Relaxed structures from a DFT study of Mo(NMe2)4 adsorbed on bare θ-TaN(0001), ending in Ta

They can include metastable forms and reference structures, such as a clean host or a free molecule. Learned potentials proposed many of the starting structures, and made any amorphous part.

A slab (C8H24MoN40Ta48), relaxed in r2SCAN+rVV10 with the first 36 atoms held:
121
Lattice="10.1499 0 0 -5.0749 8.79 0 0 0 33" pbc="T T F"
Ta 0 0 5
Ta 5.075 0 5
Ta 2.537 1.465 5
Ta 7.612 1.465 5
Ta 0 2.93 5
Ta 5.075 2.93 5
Ta -2.537 4.395 5
Ta 2.537 4.395 5
Ta 0 5.86 5
Ta 5.075 5.86 5
Ta -2.537 7.325 5
Ta 2.537 7.325 5
N 3.383 0 6.44
N 8.458 0 6.44
N 0.846 1.465 6.44
N 5.921 1.465 6.44
N -1.692 2.93 6.44
N 3.383 2.93 6.44
N 0.846 4.395 6.44
N 5.921 4.395 6.44
N -1.692 5.86 6.44
N 3.383 5.86 6.44
N -4.229 7.325 6.44
N 0.846 7.325 6.44
Ta 0 0 7.88
Ta 5.075 0 7.88
Ta 2.537 1.465 7.88
Ta 7.612 1.465 7.88
Ta 0 2.93 7.88
Ta 5.075 2.93 7.88
Ta -2.537 4.395 7.88
Ta 2.537 4.395 7.88
Ta 0 5.86 7.88
Ta 5.075 5.86 7.88
Ta -2.537 7.325 7.88
Ta 2.537 7.325 7.88
N 0.847 1.462 9.319
N 5.92 1.462 9.315
N -1.693 2.931 9.316
N 3.381 2.929 9.315
N 0.844 4.394 9.316
N 5.923 4.396 9.317
N -1.694 5.863 9.325
N 3.38 5.865 9.322
N -4.225 7.325 9.322
N 0.847 7.325 9.326
N -1.693 8.785 9.324
N 3.382 8.785 9.323
Ta 2.541 1.459 10.767
Ta 7.612 1.461 10.758
Ta 0.001 2.928 10.758
Ta 5.073 2.928 10.75
Ta -2.537 4.4 10.766
Ta 2.537 4.397 10.758
Ta -0.003 5.858 10.77
Ta 5.074 5.864 10.764
Ta -2.537 7.326 10.792
Ta 2.533 7.328 10.791
Ta -0.001 8.787 10.773
Ta 5.076 8.785 10.77
N 0.867 4.356 12.147
N 0.852 1.455 12.174
N 5.921 1.475 12.15
N 3.375 2.94 12.171
N 8.456 2.93 12.172
N 5.914 4.389 12.157
N -1.713 5.869 12.194
N 3.38 5.869 12.182
N 0.85 7.336 12.215
N 5.917 7.32 12.197
N -1.686 8.786 12.195
N 3.385 8.787 12.198
Ta 2.516 1.469 13.647
Ta 7.631 1.482 13.607
Ta 0.009 2.895 13.63
Ta 5.064 2.977 13.595
Ta 2.525 4.381 13.627
Ta 0.039 5.852 13.611
Ta 5.049 5.858 13.611
Ta -5.061 8.767 13.636
Ta 5.075 0.11 13.683
Ta 7.586 4.329 13.672
Ta -2.513 7.271 13.806
Ta 2.526 7.329 13.829
H -1.687 4.675 15.58
N 4.875 0.413 15.839
H 2.76 0.594 15.778
H 2.304 4.858 15.906
H 6.652 4.952 15.908
N -2.278 6.711 15.932
Mo 0.127 7.022 15.858
N 2.432 6.999 16.013
H 6.89 0.977 16.119
C -2.462 5.271 16.137
H 0.431 3.595 16.272
H 3.929 5.52 16.298
C 3.622 0.948 16.378
H 3.642 2.043 16.37
C 2.849 5.656 16.442
H 8.345 0.103 16.56
C 5.921 1.125 16.588
H 5.719 2.204 16.589
H -3.489 8.312 16.7
C 3.162 7.886 16.946
H 6.072 6.704 17.029
C -3.166 7.307 16.954
N 0.146 5.476 17.131
H 4.177 7.504 17.081
H -2.27 4.958 17.17
C 0.266 4.05 17.253
H 3.43 0.619 17.41
H 2.621 5.487 17.504
H 5.973 0.783 17.634
H -0.632 3.599 17.705
H 1.117 3.769 17.897
H -2.691 7.311 17.945
H 2.679 7.909 17.933
C -0.042 6.088 18.433
H -0.176 7.178 18.35
H -0.932 5.692 18.949
H 0.825 5.922 19.092

A slab (C8H24MoN40Ta48), relaxed in r2SCAN+rVV10 with the first 36 atoms held:
121
Lattice="10.1499 0 0 -5.0749 8.79 0 0 0 33" pbc="T T F"
Ta 0 0 5
Ta 5.075 0 5
Ta 2.537 1.465 5
Ta 7.612 1.465 5
Ta 0 2.93 5
Ta 5.075 2.93 5
Ta -2.537 4.395 5
Ta 2.537 4.395 5
Ta 0 5.86 5
Ta 5.075 5.86 5
Ta -2.537 7.325 5
Ta 2.537 7.325 5
N 3.383 0 6.44
N 8.458 0 6.44
N 0.846 1.465 6.44
N 5.921 1.465 6.44
N -1.692 2.93 6.44
N 3.383 2.93 6.44
N 0.846 4.395 6.44
N 5.921 4.395 6.44
N -1.692 5.86 6.44
N 3.383 5.86 6.44
N -4.229 7.325 6.44
N 0.846 7.325 6.44
Ta 0 0 7.88
Ta 5.075 0 7.88
Ta 2.537 1.465 7.88
Ta 7.612 1.465 7.88
Ta 0 2.93 7.88
Ta 5.075 2.93 7.88
Ta -2.537 4.395 7.88
Ta 2.537 4.395 7.88
Ta 0 5.86 7.88
Ta 5.075 5.86 7.88
Ta -2.537 7.325 7.88
Ta 2.537 7.325 7.88
N 0.843 1.459 9.321
N 5.919 1.465 9.319
N -1.692 2.929 9.315
N 3.383 2.93 9.317
N 0.847 4.394 9.319
N 5.918 4.399 9.323
N -1.695 5.863 9.321
N 3.389 5.859 9.323
N 0.844 7.325 9.315
N 5.92 7.324 9.334
N -1.696 8.785 9.321
N 3.388 8.789 9.321
Ta 2.535 1.461 10.76
Ta 7.614 1.463 10.759
Ta 0 2.925 10.759
Ta 5.073 2.934 10.764
Ta -2.541 4.399 10.759
Ta 2.542 4.396 10.763
Ta -0.002 5.861 10.758
Ta 5.077 5.864 10.798
Ta -2.543 7.324 10.792
Ta 2.542 7.324 10.759
Ta -5.073 8.785 10.792
Ta -0.005 8.788 10.759
N 8.452 0.003 12.176
N 0.842 1.464 12.178
N 5.914 1.465 12.162
N 3.382 2.928 12.178
N 8.456 2.931 12.164
N 0.849 4.39 12.161
N 5.923 4.389 12.183
N -1.686 5.856 12.175
N 3.377 5.859 12.182
N -4.229 7.325 12.243
N 0.847 7.324 12.164
N -1.69 8.786 12.178
Ta 5.088 0.013 13.628
Ta 2.541 1.47 13.595
Ta 7.587 1.48 13.623
Ta 0.005 2.948 13.627
Ta 5.083 2.907 13.641
Ta -2.515 4.365 13.597
Ta 2.513 4.391 13.64
Ta 0.025 5.845 13.622
Ta 2.501 7.33 13.597
Ta 10.123 0.028 13.773
Ta 5.064 5.842 13.792
Ta -2.501 7.316 13.773
N 9.892 0.27 15.989
N 4.817 5.429 15.979
N -2.175 7.219 15.987
H 4.912 3.326 16.096
H 2.933 4.486 16.093
H -0.124 2.357 16.23
H 6.492 4.125 16.205
H -2.039 5.105 16.24
H 2.861 6.256 16.193
Mo 5.891 7.274 16.154
H -0.414 8.347 16.226
H 3.185 0.519 16.349
H 1.433 1.533 16.341
H 2.906 8.15 16.254
H 8.013 1.104 16.462
C 5.452 4.212 16.502
C 3.442 5.392 16.497
H -0.532 5.98 16.453
C 0.382 1.449 16.608
C -1.617 6.022 16.644
C -1.452 8.348 16.609
C 8.578 0.177 16.653
H 5.384 4.126 17.593
H 3.396 5.295 17.588
H 8.698 0.05 17.738
H 0.264 1.443 17.698
H -1.785 6.06 17.73
H -1.395 8.236 17.698
N 5.812 7.134 18.214
H 1.811 0.172 18.311
H 4.774 5.376 18.767
C -3.704 8.209 18.959
C 5.285 6.223 19.206
H -2.902 7.822 19.609
H -4.427 8.718 19.616
H 6.09 5.831 19.85
H 4.572 6.734 19.873

A slab (C8H24MoN40Ta48), relaxed in r2SCAN+rVV10 with the first 36 atoms held:
121
Lattice="10.1499 0 0 -5.0749 8.79 0 0 0 33" pbc="T T F"
Ta 0 0 5
Ta 5.075 0 5
Ta 2.537 1.465 5
Ta 7.612 1.465 5
Ta 0 2.93 5
Ta 5.075 2.93 5
Ta -2.537 4.395 5
Ta 2.537 4.395 5
Ta 0 5.86 5
Ta 5.075 5.86 5
Ta -2.537 7.325 5
Ta 2.537 7.325 5
N 3.383 0 6.44
N 8.458 0 6.44
N 0.846 1.465 6.44
N 5.921 1.465 6.44
N -1.692 2.93 6.44
N 3.383 2.93 6.44
N 0.846 4.395 6.44
N 5.921 4.395 6.44
N -1.692 5.86 6.44
N 3.383 5.86 6.44
N -4.229 7.325 6.44
N 0.846 7.325 6.44
Ta 0 0 7.88
Ta 5.075 0 7.88
Ta 2.537 1.465 7.88
Ta 7.612 1.465 7.88
Ta 0 2.93 7.88
Ta 5.075 2.93 7.88
Ta -2.537 4.395 7.88
Ta 2.537 4.395 7.88
Ta 0 5.86 7.88
Ta 5.075 5.86 7.88
Ta -2.537 7.325 7.88
Ta 2.537 7.325 7.88
N 3.388 0 9.32
N 8.454 0.003 9.321
N 0.845 1.464 9.315
N 5.92 1.465 9.335
N 3.388 2.929 9.323
N 8.455 2.925 9.32
N 0.847 4.395 9.319
N 5.917 4.389 9.323
N -1.692 5.86 9.315
N 3.383 5.858 9.317
N 0.843 7.329 9.321
N 5.919 7.323 9.319
Ta 5.077 0.004 10.791
Ta 10.146 0.001 10.759
Ta 2.542 1.465 10.759
Ta 7.607 1.464 10.792
Ta -0.003 2.928 10.758
Ta 5.077 2.925 10.799
Ta 2.542 4.393 10.764
Ta 7.609 4.39 10.758
Ta -0.001 5.864 10.759
Ta 5.073 5.854 10.763
Ta -2.536 7.325 10.758
Ta 2.535 7.329 10.761
N 8.46 0 12.18
N 0.847 1.463 12.163
N 5.921 1.46 12.242
N -1.686 2.93 12.175
N 3.376 2.928 12.184
N 0.848 4.396 12.162
N 5.923 4.398 12.182
N -1.694 5.857 12.165
N 3.381 5.861 12.177
N 0.842 7.322 12.179
N 5.915 7.32 12.162
N -1.698 8.784 12.174
Ta 2.501 1.456 13.596
Ta 0.022 2.942 13.622
Ta -2.519 4.417 13.594
Ta 2.513 4.404 13.643
Ta 0.007 5.84 13.627
Ta 5.079 5.881 13.641
Ta -2.562 7.313 13.622
Ta 2.541 7.315 13.597
Ta -5.06 8.775 13.628
Ta 7.649 1.479 13.774
Ta 5.067 2.947 13.795
Ta -0.03 8.758 13.771
N 7.964 1.563 15.991
N 4.812 3.373 15.978
N -0.274 8.528 15.986
H 2.934 4.332 16.078
H 4.932 5.477 16.09
H 9.709 0.414 16.246
H 2.896 0.666 16.236
Mo 5.881 1.52 16.154
H 2.849 2.563 16.203
H -2.026 3.675 16.24
H 6.501 4.657 16.203
H -0.168 6.439 16.219
H 1.399 7.244 16.348
H -2.166 7.712 16.443
H 3.146 8.26 16.355
H -0.53 2.782 16.464
C 3.437 3.427 16.494
C 5.461 4.584 16.499
C 8.668 0.426 16.62
C 8.533 2.754 16.649
C 0.347 7.339 16.606
C -1.592 8.633 16.638
H 3.389 3.541 17.584
H 5.391 4.676 17.59
H 8.714 0.538 17.71
H 8.357 2.722 17.733
H 0.219 7.342 17.694
H -1.48 8.758 17.724
N 5.785 1.663 18.211
H 1.763 8.613 18.311
H 4.769 3.433 18.762
C 6.399 0.577 18.957
C 5.253 2.571 19.202
H 5.662 0.072 19.603
H 7.197 0.951 19.619
H 4.514 2.066 19.846
H 6.048 2.94 19.869

A slab (C8H24MoN40Ta48), relaxed in r2SCAN+rVV10 with the first 36 atoms held:
121
Lattice="10.1499 0 0 -5.0749 8.79 0 0 0 33" pbc="T T F"
Ta 0 0 5
Ta 5.075 0 5
Ta 2.537 1.465 5
Ta 7.612 1.465 5
Ta 0 2.93 5
Ta 5.075 2.93 5
Ta -2.537 4.395 5
Ta 2.537 4.395 5
Ta 0 5.86 5
Ta 5.075 5.86 5
Ta -2.537 7.325 5
Ta 2.537 7.325 5
N 3.383 0 6.44
N 8.458 0 6.44
N 0.846 1.465 6.44
N 5.921 1.465 6.44
N -1.692 2.93 6.44
N 3.383 2.93 6.44
N 0.846 4.395 6.44
N 5.921 4.395 6.44
N -1.692 5.86 6.44
N 3.383 5.86 6.44
N -4.229 7.325 6.44
N 0.846 7.325 6.44
Ta 0 0 7.88
Ta 5.075 0 7.88
Ta 2.537 1.465 7.88
Ta 7.612 1.465 7.88
Ta 0 2.93 7.88
Ta 5.075 2.93 7.88
Ta -2.537 4.395 7.88
Ta 2.537 4.395 7.88
Ta 0 5.86 7.88
Ta 5.075 5.86 7.88
Ta -2.537 7.325 7.88
Ta 2.537 7.325 7.88
N 0.842 1.46 9.321
N 5.921 1.467 9.319
N 3.383 2.931 9.318
N 8.455 2.93 9.319
N 0.847 4.393 9.317
N 5.918 4.398 9.327
N -1.693 5.86 9.318
N 3.387 5.863 9.329
N 0.851 7.325 9.321
N 5.915 7.322 9.329
N -1.692 8.787 9.317
N 3.385 8.786 9.327
Ta 5.08 0.001 10.757
Ta 2.533 1.458 10.755
Ta 7.614 1.462 10.766
Ta -0.004 2.925 10.757
Ta 5.072 2.935 10.766
Ta 2.541 4.4 10.764
Ta 7.608 4.4 10.766
Ta 0.007 5.86 10.755
Ta 5.074 5.861 10.797
Ta -2.545 7.324 10.763
Ta 2.543 7.326 10.787
Ta 5.071 8.785 10.786
N 8.457 0 12.207
N 0.845 1.467 12.185
N 5.913 1.475 12.168
N 3.37 2.921 12.16
N 8.45 2.941 12.168
N 0.845 4.383 12.155
N 5.93 4.377 12.204
N -1.678 5.866 12.16
N 3.381 5.865 12.218
N 0.842 7.326 12.186
N 5.914 7.33 12.217
N -1.683 8.783 12.156
Ta 5.062 0.003 13.619
Ta 2.539 1.483 13.613
Ta 7.585 1.505 13.619
Ta 0.001 2.943 13.617
Ta 2.49 4.326 13.612
Ta -0.018 5.866 13.612
Ta -2.457 7.332 13.612
Ta 5.064 2.889 13.655
Ta -2.496 4.384 13.655
Ta -5.073 8.789 13.748
Ta 5.07 5.871 13.769
Ta 2.537 7.323 13.752
H 5.328 3.144 15.859
H 7.304 4.292 15.868
N 5.419 5.264 15.934
N 0.305 0.136 15.972
N 2.266 7.125 15.974
H 2.101 5 16.103
H -2.767 6.074 16.148
Mo 4.343 7.127 16.119
H -2.842 8.015 16.114
H 3.742 3.96 16.151
H 2.208 0.972 16.339
H 0.21 2.21 16.263
H 0.595 5.888 16.336
H 0.516 8.238 16.279
H 7.067 0.408 16.393
H 8.792 1.408 16.376
C 4.804 4.012 16.362
C 6.81 5.18 16.365
C 1.652 0.042 16.547
C 1.68 5.907 16.543
C -0.306 1.305 16.631
C 1.559 8.233 16.643
H 4.964 3.792 17.426
H 6.92 4.941 17.432
H 1.834 5.869 17.632
H -3.471 8.685 17.637
H -0.178 1.262 17.719
H 1.539 8.093 17.731
N 4.467 6.911 18.16
H 3.419 8.742 18.375
H 5.494 5.117 18.585
C 3.871 7.958 18.976
C 5.016 5.946 19.088
H 3.088 7.551 19.635
H 4.624 8.428 19.629
H 4.23 5.535 19.742
H 5.761 6.414 19.751

A slab (C8H24MoN40Ta48), relaxed in r2SCAN+rVV10 with the first 36 atoms held:
121
Lattice="10.1499 0 0 -5.0749 8.79 0 0 0 33" pbc="T T F"
Ta 0 0 5
Ta 5.075 0 5
Ta 2.537 1.465 5
Ta 7.612 1.465 5
Ta 0 2.93 5
Ta 5.075 2.93 5
Ta -2.537 4.395 5
Ta 2.537 4.395 5
Ta 0 5.86 5
Ta 5.075 5.86 5
Ta -2.537 7.325 5
Ta 2.537 7.325 5
N 3.383 0 6.44
N 8.458 0 6.44
N 0.846 1.465 6.44
N 5.921 1.465 6.44
N -1.692 2.93 6.44
N 3.383 2.93 6.44
N 0.846 4.395 6.44
N 5.921 4.395 6.44
N -1.692 5.86 6.44
N 3.383 5.86 6.44
N -4.229 7.325 6.44
N 0.846 7.325 6.44
Ta 0 0 7.88
Ta 5.075 0 7.88
Ta 2.537 1.465 7.88
Ta 7.612 1.465 7.88
Ta 0 2.93 7.88
Ta 5.075 2.93 7.88
Ta -2.537 4.395 7.88
Ta 2.537 4.395 7.88
Ta 0 5.86 7.88
Ta 5.075 5.86 7.88
Ta -2.537 7.325 7.88
Ta 2.537 7.325 7.88
N 8.456 0.002 9.317
N 0.843 1.465 9.317
N 5.92 1.47 9.324
N 3.39 2.928 9.319
N 8.453 2.934 9.33
N 0.842 4.393 9.315
N 5.923 4.393 9.336
N -1.696 5.853 9.325
N 3.387 5.859 9.319
N 0.845 7.323 9.319
N 5.919 7.321 9.319
N -1.691 8.788 9.317
Ta 5.074 0.003 10.76
Ta 2.541 1.463 10.755
Ta 7.612 1.472 10.772
Ta -0.005 2.929 10.765
Ta 5.081 2.933 10.791
Ta 2.542 4.391 10.751
Ta 7.611 4.394 10.809
Ta -0.006 5.856 10.762
Ta 5.076 5.856 10.78
Ta -2.539 7.322 10.762
Ta 2.538 7.324 10.758
Ta 5.072 8.788 10.756
N 8.449 0.002 12.174
N 0.845 1.449 12.16
N 5.922 1.459 12.192
N -1.679 2.93 12.225
N 3.384 2.922 12.168
N 0.854 4.391 12.151
N -1.693 5.873 12.188
N 3.364 5.863 12.162
N -4.225 7.341 12.16
N 0.846 7.322 12.166
N -1.69 8.785 12.171
N 5.916 4.392 12.258
Ta 0.017 0.021 13.621
Ta 2.523 1.439 13.61
Ta 7.568 1.401 13.63
Ta 2.506 4.375 13.587
Ta 0.044 5.88 13.632
Ta -2.529 7.318 13.624
Ta 2.514 7.334 13.629
Ta -0.004 8.77 13.628
Ta 0.048 2.947 13.651
Ta 5.037 5.945 13.696
Ta 5.03 2.904 13.772
Ta -2.56 4.435 13.789
N -1.161 3.408 15.377
H 8.086 1.442 15.729
Mo 5.89 4.735 15.937
H -0.296 5.323 15.899
N 4.673 6.497 15.873
N 4.757 2.937 16.025
H 4.85 8.613 15.972
H 2.874 3.926 16.062
H -3.746 7.737 16.09
C 8.548 2.315 16.244
H 2.715 5.738 16.243
C -0.45 4.313 16.308
H 6.234 1.455 16.402
H 2.886 7.475 16.439
C 5.357 7.7 16.369
H 2.829 2.227 16.531
C 3.423 3.153 16.598
H 0.522 3.896 16.591
C 3.393 6.506 16.598
H 4.59 0.962 16.74
H -1.729 6.853 16.748
C 5.294 1.802 16.805
H -0.742 1.867 16.764
H 7.832 2.676 16.994
H -1.063 4.446 17.203
N -3.142 5.455 17.414
H 5.272 7.79 17.465
H 3.479 3.449 17.66
H 3.553 6.398 17.682
C -2.198 6.516 17.677
H 5.411 2.068 17.868
H -2.688 7.38 18.151
H 5.563 4.29 18.422
H -1.409 6.183 18.367
C 6.366 5.01 18.639
H 5.914 5.844 19.198
H 7.079 4.503 19.306

A slab (C8H24MoN40Ta48), relaxed in r2SCAN+rVV10 with the first 36 atoms held:
121
Lattice="10.1499 0 0 -5.0749 8.79 0 0 0 33" pbc="T T F"
Ta 0 0 5
Ta 5.075 0 5
Ta 2.537 1.465 5
Ta 7.612 1.465 5
Ta 0 2.93 5
Ta 5.075 2.93 5
Ta -2.537 4.395 5
Ta 2.537 4.395 5
Ta 0 5.86 5
Ta 5.075 5.86 5
Ta -2.537 7.325 5
Ta 2.537 7.325 5
N 3.383 0 6.44
N 8.458 0 6.44
N 0.846 1.465 6.44
N 5.921 1.465 6.44
N -1.692 2.93 6.44
N 3.383 2.93 6.44
N 0.846 4.395 6.44
N 5.921 4.395 6.44
N -1.692 5.86 6.44
N 3.383 5.86 6.44
N -4.229 7.325 6.44
N 0.846 7.325 6.44
Ta 0 0 7.88
Ta 5.075 0 7.88
Ta 2.537 1.465 7.88
Ta 7.612 1.465 7.88
Ta 0 2.93 7.88
Ta 5.075 2.93 7.88
Ta -2.537 4.395 7.88
Ta 2.537 4.395 7.88
Ta 0 5.86 7.88
Ta 5.075 5.86 7.88
Ta -2.537 7.325 7.88
Ta 2.537 7.325 7.88
N 8.458 0.001 9.321
N 0.842 1.466 9.328
N 5.923 1.465 9.316
N -1.69 2.931 9.325
N 3.383 2.928 9.319
N 0.844 4.39 9.323
N 5.921 4.396 9.326
N -1.695 5.858 9.32
N 3.385 5.858 9.32
N 0.847 7.324 9.318
N 5.917 7.324 9.322
N -1.694 8.789 9.319
Ta 10.144 0.001 10.777
Ta 2.534 1.463 10.771
Ta 7.617 1.468 10.767
Ta 0 2.926 10.786
Ta 5.077 2.933 10.761
Ta -2.537 4.396 10.779
Ta 2.538 4.39 10.762
Ta -0.001 5.854 10.759
Ta 5.074 5.861 10.775
Ta -2.543 7.323 10.763
Ta 2.54 7.326 10.762
Ta -0.001 8.788 10.755
N 8.437 0.004 12.176
N 0.841 1.467 12.221
N 5.926 1.468 12.168
N -1.688 2.936 12.208
N 3.399 2.937 12.167
N 0.85 4.389 12.18
N 5.925 4.409 12.203
N 3.374 5.842 12.186
N -1.69 5.869 12.183
N 0.852 7.322 12.163
N 5.919 7.319 12.18
N -1.692 8.764 12.157
Ta 7.585 1.512 13.643
Ta 5.054 2.848 13.63
Ta 2.563 4.379 13.628
Ta 0.001 5.896 13.609
Ta 2.523 7.27 13.627
Ta -2.546 7.388 13.632
Ta 0.019 8.781 13.621
Ta 2.525 1.431 13.653
Ta -2.532 4.446 13.681
Ta 5.093 5.842 13.692
Ta 5.039 8.75 13.684
Ta 0.008 3.004 13.755
N 6.238 4.963 15.405
H 8.075 1.768 15.687
H 5.011 3.142 15.707
H 2.587 3.628 15.729
N 9.335 0.038 15.811
Mo 1.065 1.147 15.845
N 0.506 3.179 15.991
H -2.982 6.817 15.986
H 7.254 0.22 16.233
C 5.629 3.909 16.229
C 8.178 0.809 16.262
H 1.536 5.01 16.297
H 5.023 6.944 16.345
H -0.999 8.476 16.314
C 1.715 3.928 16.36
C -3.171 5.81 16.378
H -1.496 3.301 16.672
H -2.221 5.366 16.66
H 3.301 7.135 16.658
C 4.275 7.643 16.686
H 6.382 3.348 16.796
H 4.908 4.35 16.933
C -0.498 3.591 16.98
H -0.476 4.683 17.068
N 2.374 0.523 17.177
H 8.313 1.176 17.293
H 6.384 5.943 17.294
C -1.4 8.708 17.304
H 2.053 3.68 17.382
H 4.477 7.931 17.731
H 4.372 0.592 17.825
H -1.449 7.773 17.886
H -0.284 3.182 17.98
H 0.781 1.221 18.383
C 1.784 0.78 18.483
H 2.391 1.485 19.07
H -3.402 8.645 19.067

A slab (C8H24MoN40Ta48), relaxed in rev-vdW-DF2 with the first 36 atoms held:
121
Lattice="10.1844 0 0 -5.0922 8.8199 0 0 0 33.1122" pbc="T T F"
Ta 0 0 5.017
Ta 5.092 0 5.017
Ta 2.546 1.47 5.017
Ta 7.638 1.47 5.017
Ta 0 2.94 5.017
Ta 5.092 2.94 5.017
Ta -2.546 4.41 5.017
Ta 2.546 4.41 5.017
Ta 0 5.88 5.017
Ta 5.092 5.88 5.017
Ta -2.546 7.35 5.017
Ta 2.546 7.35 5.017
N 3.394 0 6.462
N 8.487 0 6.462
N 0.849 1.47 6.462
N 5.941 1.47 6.462
N -1.698 2.94 6.462
N 3.395 2.94 6.462
N 0.849 4.41 6.462
N 5.941 4.41 6.462
N -1.698 5.88 6.462
N 3.394 5.88 6.462
N -4.243 7.35 6.462
N 0.849 7.35 6.462
Ta 0 0 7.907
Ta 5.092 0 7.907
Ta 2.546 1.47 7.907
Ta 7.638 1.47 7.907
Ta 0 2.94 7.907
Ta 5.092 2.94 7.907
Ta -2.546 4.41 7.907
Ta 2.546 4.41 7.907
Ta 0 5.88 7.907
Ta 5.092 5.88 7.907
Ta -2.546 7.35 7.907
Ta 2.546 7.35 7.907
N 5.94 1.467 9.347
N -1.699 2.941 9.348
N 3.392 2.939 9.347
N 0.847 4.409 9.348
N 5.944 4.412 9.349
N 0.85 1.467 9.351
N -1.699 5.883 9.356
N 3.392 5.885 9.354
N -4.24 7.35 9.354
N 0.849 7.35 9.358
N -1.699 8.815 9.356
N 3.394 8.815 9.355
Ta 2.55 1.464 10.803
Ta 7.638 1.467 10.795
Ta 0.001 2.938 10.794
Ta 5.091 2.938 10.788
Ta -2.545 4.415 10.802
Ta 2.547 4.413 10.794
Ta -0.003 5.878 10.806
Ta 5.091 5.885 10.801
Ta -2.546 7.351 10.826
Ta 2.542 7.354 10.827
Ta -0.001 8.818 10.809
Ta 5.093 8.816 10.806
N 0.856 1.461 12.212
N 5.942 1.481 12.194
N -1.699 2.942 12.212
N 3.387 2.95 12.212
N 0.87 4.371 12.188
N 5.936 4.405 12.199
N -1.719 5.889 12.234
N 3.39 5.89 12.224
N 5.939 7.346 12.237
N -1.693 8.815 12.237
N 3.396 8.815 12.237
N 0.854 7.363 12.255
Ta 7.657 1.485 13.649
Ta 5.083 2.989 13.641
Ta 5.091 0.111 13.728
Ta 2.52 1.469 13.688
Ta 0.014 2.904 13.669
Ta 7.613 4.348 13.714
Ta 2.535 4.395 13.667
Ta 0.039 5.876 13.658
Ta 5.062 5.879 13.654
Ta 5.103 8.799 13.678
Ta -2.52 7.294 13.839
Ta 2.53 7.355 13.871
H -1.637 4.686 15.608
H 2.739 0.572 15.816
N 4.868 0.423 15.892
H 6.702 4.922 15.887
Mo 0.129 7.057 15.912
H 2.326 4.891 15.978
N -2.286 6.711 15.968
N 2.436 7.04 16.067
H 6.882 1.027 16.188
C -2.447 5.263 16.154
H 0.421 3.63 16.328
C 3.599 0.943 16.425
H 3.603 2.047 16.412
H 3.953 5.57 16.365
C 2.864 5.702 16.516
H 8.359 0.14 16.566
C 5.898 1.163 16.648
H 5.677 2.247 16.634
H -3.519 8.303 16.747
C -3.19 7.29 16.994
C 3.161 7.956 16.984
H 6.078 6.677 17.056
H 4.185 7.579 17.136
H -2.29 4.934 17.197
N 0.15 5.515 17.212
C 0.281 4.084 17.324
H 3.406 0.615 17.465
H 2.641 5.543 17.59
H 5.941 0.831 17.707
H -0.61 3.624 17.802
H 1.156 3.799 17.948
H -2.718 7.286 17.996
H 2.67 8.006 17.976
H -0.16 7.219 18.446
C -0.028 6.122 18.522
H -0.921 5.718 19.046
H 0.85 5.946 19.179

A slab (C8H24MoN40Ta48), relaxed in vdW-DF2 with the first 36 atoms held:
121
Lattice="10.427 0 0 -5.2135 9.03 0 0 0 33.9009" pbc="T T F"
Ta 0 0 5.136
Ta 5.214 0 5.136
Ta 2.606 1.505 5.136
Ta 7.82 1.505 5.136
Ta 0 3.01 5.136
Ta 5.214 3.01 5.136
Ta -2.606 4.515 5.136
Ta 2.606 4.515 5.136
Ta 0 6.02 5.136
Ta 5.213 6.02 5.136
Ta -2.606 7.525 5.136
Ta 2.606 7.525 5.136
N 3.475 0 6.616
N 8.689 0 6.616
N 0.869 1.505 6.616
N 6.083 1.505 6.616
N -1.738 3.01 6.616
N 3.475 3.01 6.616
N 0.869 4.515 6.616
N 6.083 4.515 6.616
N -1.738 6.02 6.616
N 3.475 6.02 6.616
N -4.345 7.525 6.616
N 0.869 7.525 6.616
Ta 0 0 8.095
Ta 5.214 0 8.095
Ta 2.606 1.505 8.095
Ta 7.82 1.505 8.095
Ta 0 3.01 8.095
Ta 5.214 3.01 8.095
Ta -2.606 4.515 8.095
Ta 2.606 4.515 8.095
Ta 0 6.02 8.095
Ta 5.213 6.02 8.095
Ta -2.606 7.525 8.095
Ta 2.606 7.525 8.095
N 0.867 1.502 9.572
N 6.081 1.499 9.574
N 3.474 3.009 9.568
N 8.687 3.008 9.568
N 0.868 4.518 9.572
N 6.081 4.518 9.572
N -1.737 6.023 9.573
N 3.475 6.025 9.581
N 0.873 7.525 9.588
N 6.081 7.525 9.578
N -1.736 9.027 9.575
N 3.474 9.024 9.579
Ta -0.002 3.015 11.048
Ta 5.21 3.006 11.047
Ta -2.607 4.52 11.046
Ta 2.607 1.5 11.051
Ta 7.815 1.498 11.055
Ta 2.607 4.52 11.054
Ta 0.003 6.023 11.074
Ta 5.211 6.024 11.073
Ta -2.603 7.528 11.066
Ta 2.606 7.524 11.1
Ta 0.004 9.023 11.081
Ta 5.212 9.023 11.062
N 3.477 0.005 12.509
N 0.857 1.505 12.479
N 6.077 1.501 12.501
N 3.466 3.015 12.483
N 8.676 3.016 12.484
N 0.885 4.495 12.492
N 6.078 4.505 12.48
N -1.749 6.025 12.486
N 3.479 6.016 12.527
N -4.325 7.508 12.536
N 3.483 9.029 12.521
N 0.877 7.529 12.573
Ta -0.029 0.093 14.01
Ta 2.577 1.526 13.986
Ta 7.813 1.509 13.984
Ta 0.01 3 13.996
Ta 5.199 3.046 13.975
Ta 7.838 4.449 13.973
Ta 2.612 4.487 13.985
Ta -2.599 7.492 14.033
Ta 5.16 0.07 14.135
Ta 0.003 6.041 14.073
Ta 5.25 5.959 14.063
Ta 2.654 7.516 14.201
N -3.915 6.783 15.806
H 5.083 8.384 16.124
H -2.772 4.995 16.29
Mo 0.593 7.213 16.345
N 5.048 0.209 16.445
N 2.693 7.18 16.616
C 5.89 7.842 16.65
H 6.803 1.412 16.723
H 2.616 5.026 16.651
H -0.505 4.135 16.843
C -3.339 5.793 16.781
H -2.017 8.302 16.824
H 3.129 1.041 16.922
H 5.273 2.245 17.017
H -3.833 8.571 17.04
C 3.736 0.15 17.148
C 5.81 1.294 17.141
H 8.479 0.145 17.165
H 4.163 5.699 17.16
C 3.081 5.846 17.201
H 6.292 5.31 17.359
H -2.639 6.282 17.467
H 5.389 7.379 17.498
C 2.996 8.238 17.648
N -0.049 5.952 17.815
C -0.365 4.519 17.853
H 3.874 0.099 18.238
H 5.89 1.092 18.22
H 2.752 5.77 18.245
H 0.452 3.951 18.327
H 3.81 7.926 18.304
H 2.138 8.418 18.303
H -1.278 4.327 18.439
C -0.006 6.489 19.192
H 0.245 7.552 19.201
H -0.983 6.373 19.686
H 0.74 5.961 19.806
